Relaxed point defects in Gd3NbO7 (Cmcm)

Each is one defect in a periodic cell, named by the atoms that it adds and removes. Nearby atoms may have rearranged, and its site needn't be the most stable one. Unless it was free, the lattice is the bulk crystal's, which may come from another functional.

One Nb vacancy (Gd18Nb5O42, net moment 3 μB), relaxed in r2SCAN:
65
Lattice="3.7399 -5.3083 -7.5607 3.7399 5.3083 -7.5607 0 0 22.6822" pbc="T T T"
Gd 7.263 0.051 -11.315
Gd 5.502 2.624 -9.563
O 4.685 -1.17 -8.071
O 5.274 -0.163 -7.713
O 3.774 -3.857 -5.62
Gd 5.542 -2.549 -5.585
O 3.881 -0.863 -5.639
O 3.728 3.959 -5.649
O 2.502 1.418 -4.116
Nb 3.811 -0.048 -3.979
O 5.295 1.306 -3.997
Gd 7.339 0.043 -3.776
O 2.24 -1.203 -3.584
O 5.269 -1.307 -3.513
Gd 2.064 2.322 -2.081
O 3.756 0.612 -1.899
O 3.723 -3.907 -1.847
Gd 5.467 2.449 -1.81
O 3.669 3.834 -1.745
O 5.114 -1.312 -0.247
O 2.181 -1.346 -0.131
Gd 0.114 0.047 0.006
Nb 3.734 0.024 -0.033
O 2.169 1.368 0.129
O 5.026 1.383 0.345
O 3.601 -3.787 1.675
Gd 5.442 -2.451 1.862
O 3.691 -0.612 1.931
O 3.762 3.978 1.876
Gd 2.015 -2.289 2.075
O 2.312 1.335 3.592
O 5.21 1.328 3.582
Gd 7.273 -0.021 3.777
Nb 3.757 0.034 3.855
O 5.222 -1.299 3.981
O 2.316 -1.311 4.12
O 3.736 3.88 5.583
O 3.698 -3.923 5.656
O 3.778 0.697 5.715
Gd 2.031 2.485 5.673
Gd 5.523 2.556 5.756
O 5.178 -1.375 7.324
O 2.325 -1.31 7.365
Gd 0.421 0.01 7.557
Nb 3.869 -0.003 7.654
O 2.339 1.329 7.81
O 5.316 1.264 7.812
O 3.733 -3.839 9.518
Gd 2.038 -2.424 9.54
Gd 5.478 -2.443 9.456
O 3.784 -0.621 9.484
O 3.681 3.917 9.493
O 2.191 1.256 11.052
O 5.277 1.338 11.086
Nb 3.734 0.106 11.512
O 5.259 -1.258 11.587
O 2.45 -1.342 11.66
O 3.765 -3.899 13.201
O 3.805 0.975 13.178
Gd 2.007 2.438 13.202
O 3.711 3.921 13.236
O 1.978 -1.302 14.997
Gd 0.172 -0.028 15.125
O 2.001 1.352 15.271
Gd 2.043 -2.38 16.986
